Relaxed point defects in InBO3 (R-3c)

Each is one defect in a periodic cell, named by the atoms that it adds and removes. Nearby atoms may have rearranged, and its site needn't be the most stable one. Unless it was free, the lattice is the bulk crystal's, which may come from another functional.

One O vacancy (B22In22O65), relaxed in HSE06:
109
Lattice="-2.4148 -1.3942 10.3772 -9.6592 2.7884 -5.1886 2.4148 -9.7593 -5.1886" pbc="T T T"
In -7.231 -4.153 -7.803
O -3.111 -8.156 -6.47
B -7.125 -6.965 -6.483
B -2.419 -6.97 -6.488
O -7.795 -5.79 -6.476
O -5.508 -3.988 -6.51
O -8.268 -2.782 -6.483
In -4.933 -5.702 -5.288
In -7.229 -1.364 -5.167
O 0.706 -9.548 -3.877
B -4.817 -8.379 -3.882
O -1.363 -8.371 -3.893
B 0.009 -8.364 -3.889
O -4.136 -7.19 -3.898
O 0.693 -7.172 -3.893
O -6.557 -5.369 -3.866
O -1.731 -5.379 -3.907
O -8.616 -4.185 -3.898
B -7.241 -4.18 -3.888
O -3.82 -4.227 -3.947
B -2.451 -4.205 -3.924
O -6.561 -2.989 -3.896
O -8.974 -1.188 -3.893
O -4.171 -1.174 -3.889
B -9.654 0.002 -3.901
O -8.968 1.191 -3.923
O -6.231 0.045 -3.846
In -7.238 -6.97 -2.59
In -2.405 -6.968 -2.604
In -9.656 -2.784 -2.598
In -4.816 -2.812 -2.626
In -7.336 1.509 -2.511
O -1.009 -9.759 -1.295
O -3.076 -8.569 -1.294
O -5.504 -6.772 -1.3
O -0.656 -6.78 -1.307
B -9.657 -5.571 -1.299
O -8.284 -5.572 -1.297
B -4.818 -5.582 -1.304
O -3.445 -5.58 -1.305
B 0.019 -5.582 -1.297
O -5.503 -4.391 -1.303
O -0.681 -4.4 -1.3
O -7.927 -2.57 -1.307
O -3.1 -2.586 -1.305
B -7.228 -1.384 -1.305
O -5.858 -1.405 -1.302
B -2.413 -1.397 -1.303
O -1.039 -1.399 -1.305
O -7.918 -0.194 -1.279
O -3.092 -0.203 -1.295
O -10.201 1.615 -1.31
In -9.654 -8.362 -0.011
In -4.821 -8.371 0.004
In 0.025 -8.368 0
In -7.228 -4.166 -0.016
In -2.411 -4.183 -0.006
In -9.641 -0.022 0.021
In -4.827 -0.009 -0.005
O 0.7 -9.976 1.28
O -1.715 -8.161 1.294
O -6.553 -8.145 1.298
O -8.609 -6.971 1.305
B -7.235 -6.956 1.285
O -3.777 -6.97 1.293
B -2.404 -6.972 1.291
O -6.551 -5.767 1.28
O -1.718 -5.782 1.289
O -8.964 -3.971 1.278
O -4.131 -3.975 1.298
B -9.654 -2.786 1.295
O -6.189 -2.784 1.297
B -4.815 -2.784 1.299
O -1.369 -2.784 1.302
O -8.963 -1.602 1.312
O -4.126 -1.597 1.301
O -6.548 0.191 1.313
O -8.606 1.395 1.289
In -2.415 -9.757 2.591
In -4.824 -5.575 2.59
In -7.229 -1.405 2.61
In -2.389 -1.39 2.596
O -0.683 -9.551 3.887
O -3.46 -8.364 3.89
O -5.526 -7.178 3.87
O -0.686 -7.171 3.887
O -3.094 -5.357 3.889
B -7.236 -4.193 3.892
O -5.863 -4.178 3.883
B -2.406 -4.169 3.894
O -1.031 -4.171 3.892
O -7.926 -3.002 3.899
O -3.084 -2.974 3.901
O -10.345 -1.19 3.882
O -5.492 -1.186 3.896
B -9.656 -0.003 3.888
O -8.281 -0.005 3.894
B -4.804 0.003 3.894
O -10.339 1.19 3.883
In -2.418 -6.967 5.182
In -4.842 -2.789 5.198
O -1.368 -5.576 6.481
O -4.177 -4.402 6.48
O -1.728 -2.594 6.479
B -7.276 -1.374 6.513
O -3.784 -1.398 6.488
B -2.412 -1.402 6.48
O -6.56 -0.197 6.497
In -2.43 -4.195 7.775
